Relaxed structures from a DFT study of the aqueous equilibrium [Mn(H2O)6]²⁺ + C2H6O7P2²⁻ ⇌ [Mn(C2H6O7P2)(H2O)4] + 2 H2O; ligand, in any protonation state: 1-hydroxyethane-1,1-diphosphonate

They can include metastable forms and fragments. Learned potentials proposed many of the starting structures.

A dissolved species (2 C, 16 H, 1 Mn, 12 O and 2 P atoms, sextet), relaxed in B3LYP-D4 in a continuum of water:
33
pbc="F F F"
Mn -1.934 -0.597 0.072
O -0.083 -0.704 1.059
P 1.276 -1.081 0.496
O 2.266 -1.447 1.703
O 1.265 -2.217 -0.486
C 2.018 0.463 -0.219
C 3.418 0.197 -0.765
O 1.177 0.918 -1.301
P 1.979 1.769 1.11
O 0.656 2.476 0.947
O 2.353 1.139 2.421
O 3.17 2.803 0.764
H 4.101 -0.118 0.036
H 3.82 1.109 -1.23
H 3.382 -0.599 -1.524
O -1.241 -0.152 -2.027
O -1.874 1.538 0.649
O -3.019 -1.213 1.927
O -3.954 -0.489 -0.857
O -1.466 -2.744 -0.488
H 2.421 -0.623 2.24
H 0.629 1.645 -0.951
H 2.966 3.408 0.03
H -1.7 0.587 -2.457
H -0.303 0.138 -1.946
H -0.945 1.873 0.776
H -2.315 2.185 0.078
H -3.335 -2.13 1.957
H -3.776 -0.672 2.203
H -4.006 -0.635 -1.816
H -4.649 -1.047 -0.472
H -1.815 -3.04 -1.342
H -0.481 -2.741 -0.585

A dissolved species (2 C, 14 H, 1 Mn, 11 O and 2 P atoms, sextet), relaxed in B3LYP-D4 in a continuum of water:
30
pbc="F F F"
Mn -0.498 1.714 -0.128
O 1.319 0.538 -0.392
P 1.273 -0.812 -1.072
O 2.812 -1.227 -1.264
O 0.514 -0.9 -2.37
C 0.498 -2.06 0.072
C 1.521 -2.863 0.871
O -0.282 -2.971 -0.721
P -0.678 -1.179 1.21
O -1.455 -0.159 0.394
O 0.003 -0.658 2.443
O -1.671 -2.351 1.691
H 2.151 -3.45 0.187
H 2.166 -2.199 1.462
H 1.009 -3.554 1.557
O 0.041 2.002 2.032
O 0.475 3.662 -0.562
O -0.884 1.423 -2.314
O -2.476 2.727 0.102
H 2.955 -2.028 -1.797
H -0.515 -2.517 -1.551
H -2.097 -2.824 0.954
H 0.107 1.064 2.356
H 0.916 2.394 2.18
H 0.349 4.385 0.074
H 0.295 4.05 -1.434
H -0.458 0.552 -2.524
H -1.819 1.328 -2.555
H -2.461 3.644 0.421
H -3.107 2.266 0.679

A dissolved species (2 C, 12 H, 1 Mn, 10 O and 2 P atoms, sextet), relaxed in B3LYP-D4 in a continuum of water:
27
pbc="F F F"
Mn -0.697 0.638 1.378
O -1.258 0.905 -0.586
P -0.953 0.216 -1.912
O -1.987 -0.998 -2.123
O -0.981 1.075 -3.131
C 0.686 -0.639 -1.733
C 1.813 0.379 -1.535
O 0.916 -1.447 -2.894
P 0.566 -1.815 -0.31
O 0.576 -0.989 0.963
O 1.896 -2.711 -0.365
O -0.598 -2.732 -0.537
H 2.77 -0.141 -1.378
H 1.621 1.031 -0.673
H 1.903 1.009 -2.434
O 1.006 1.779 2.104
O -1.953 -0.642 2.604
O -2.006 2.291 2.042
H -1.751 -1.766 -1.539
H 0.979 -0.865 -3.668
H 2.709 -2.244 -0.103
H 0.889 2.426 2.818
H 1.826 1.299 2.305
H -1.581 -1.481 2.921
H -2.466 -0.277 3.344
H -1.918 2.611 2.955
H -2.008 3.089 1.488

A dissolved species (2 C, 14 H, 1 Mn, 11 O and 2 P atoms, sextet), relaxed in B3LYP-D4 in a continuum of water:
30
pbc="F F F"
Mn 0.155 0.156 -1.786
O 0.598 1.343 -0.009
P 1.231 0.704 1.206
O 1.594 1.93 2.177
O 2.429 -0.178 0.966
C -0.024 -0.353 2.091
C -0.72 0.373 3.241
O 0.66 -1.494 2.627
P -1.275 -0.936 0.842
O -0.54 -1.37 -0.412
O -2.363 0.087 0.664
O -1.869 -2.296 1.466
H 0.017 0.638 4.013
H -1.21 1.291 2.891
H -1.482 -0.279 3.695
O 2.274 -0.559 -1.712
O 0.724 1.745 -3.231
O -1.919 1.02 -1.819
O -0.267 -1.254 -3.465
H 2.113 1.684 2.963
H 1.461 -1.639 2.092
H -2.517 -2.157 2.177
H 2.407 -1.477 -1.994
H 2.511 -0.53 -0.749
H 0.107 1.925 -3.959
H 1.598 1.67 -3.647
H -1.954 1.988 -1.869
H -2.252 0.784 -0.912
H -0.906 -1.954 -3.253
H -0.582 -0.865 -4.297

A dissolved species (2 C, 16 H, 1 Mn, 12 O and 2 P atoms, sextet), relaxed in B3LYP-D4 in a continuum of water:
33
pbc="F F F"
Mn -1.969 -0.557 0.019
O -0.143 -0.69 1.048
P 1.221 -1.085 0.509
O 2.184 -1.459 1.734
O 1.214 -2.223 -0.47
C 1.995 0.446 -0.2
C 3.399 0.157 -0.725
O 1.177 0.905 -1.298
P 1.958 1.758 1.122
O 0.648 2.484 0.944
O 2.309 1.127 2.439
O 3.168 2.774 0.787
H 4.065 -0.164 0.087
H 3.82 1.06 -1.189
H 3.361 -0.643 -1.48
O -1.265 -0.101 -2.071
O -1.882 1.584 0.592
O -3.087 -1.133 1.867
O -3.996 -0.435 -0.874
O -1.506 -2.7 -0.586
H 2.346 -0.635 2.268
H 0.628 1.638 -0.96
H 2.98 3.382 0.052
H -1.688 0.671 -2.479
H -0.316 0.146 -1.98
H -0.951 1.906 0.739
H -2.298 2.233 0.004
H -2.513 -1.34 2.622
H -3.699 -1.884 1.8
H -4.091 -0.694 -1.805
H -4.73 -0.866 -0.408
H -1.82 -2.958 -1.466
H -0.517 -2.703 -0.642

A dissolved species (2 C, 16 H, 1 Mn, 12 O and 2 P atoms, sextet), relaxed in B3LYP-D4 in a continuum of water:
33
pbc="F F F"
Mn -1.931 -0.602 0.071
O -0.081 -0.707 1.06
P 1.279 -1.087 0.499
O 2.267 -1.449 1.707
O 1.268 -2.225 -0.48
C 2.021 0.456 -0.22
C 3.422 0.187 -0.765
O 1.182 0.906 -1.305
P 1.983 1.765 1.105
O 0.658 2.469 0.946
O 2.361 1.139 2.416
O 3.171 2.8 0.753
H 4.104 -0.125 0.038
H 3.823 1.097 -1.233
H 3.386 -0.612 -1.52
O -1.243 -0.157 -2.029
O -1.87 1.53 0.658
O -3.026 -1.229 1.918
O -3.949 -0.481 -0.861
O -1.464 -2.75 -0.49
H 2.424 -0.624 2.241
H 0.628 1.63 -0.956
H 2.964 3.404 0.019
H -1.696 0.589 -2.451
H -0.301 0.123 -1.952
H -0.941 1.867 0.778
H -2.318 2.178 0.092
H -3.528 -2.058 1.865
H -3.64 -0.583 2.303
H -4.009 -0.653 -1.815
H -4.658 -1.007 -0.457
H -1.809 -3.043 -1.348
H -0.478 -2.747 -0.584

A dissolved species with 12 outer waters (2 C, 38 H, 1 Mn, 23 O and 2 P atoms, sextet), relaxed in B3LYP-D4 in a continuum of water:
66
pbc="F F F"
Mn -0.372 0.808 0.159
O 1.319 -0.553 -0.129
P 1.197 -1.992 -0.606
O 2.638 -2.613 -0.783
O 0.352 -2.156 -1.857
C 0.364 -3.032 0.695
C 1.306 -4.022 1.38
O -0.691 -3.762 0.036
P -0.429 -1.91 1.947
O -1.272 -0.895 1.188
O 0.593 -1.336 2.89
O -1.382 -2.857 2.803
H 1.725 -4.715 0.638
H 2.131 -3.498 1.88
H 0.751 -4.602 2.131
O 0.557 1.328 2.166
O 0.67 2.462 -0.88
O -1.166 0.11 -1.823
O -2.144 2.019 0.642
H 3.224 -2.078 -1.43
H -0.771 -3.4 -0.87
H -2.154 -3.25 2.308
H 0.611 0.453 2.616
H 1.494 1.639 2.05
H 0.871 3.261 -0.335
H 0.154 2.754 -1.661
H -0.719 -0.753 -1.994
H -2.15 -0.059 -1.813
H -2.646 2.393 -0.123
H -1.898 2.762 1.233
O 1.291 4.437 0.9
H 0.523 4.364 1.516
H 1.391 5.379 0.696
O 3.301 -0.786 2.609
H 2.348 -1.023 2.658
H 3.3 0.158 2.39
O -3.453 2.732 -1.632
H -3.992 3.529 -1.744
H -2.692 2.82 -2.255
O 3.964 -1.132 -2.459
H 3.926 -0.281 -1.967
H 3.241 -1.055 -3.129
O 3.366 1.058 -0.783
H 2.644 0.436 -0.509
H 2.882 1.735 -1.285
O -0.823 3.648 2.462
H -1.101 3.975 3.33
H -0.358 2.791 2.622
O 1.688 -1.094 -4.042
H 1.134 -1.464 -3.314
H 1.343 -0.199 -4.186
O 3.024 2.362 1.689
H 2.594 3.208 1.442
H 3.265 1.95 0.828
O -3.229 -3.936 1.169
H -2.445 -4.076 0.593
H -3.575 -4.819 1.37
O -3.835 -0.08 -1.729
H -3.972 -0.458 -0.825
H -3.932 0.89 -1.638
O -1.086 2.544 -3.021
H -1.057 1.576 -2.828
H -0.923 2.641 -3.971
O -3.937 -1.174 0.786
H -2.98 -1.017 0.978
H -3.999 -2.147 0.819
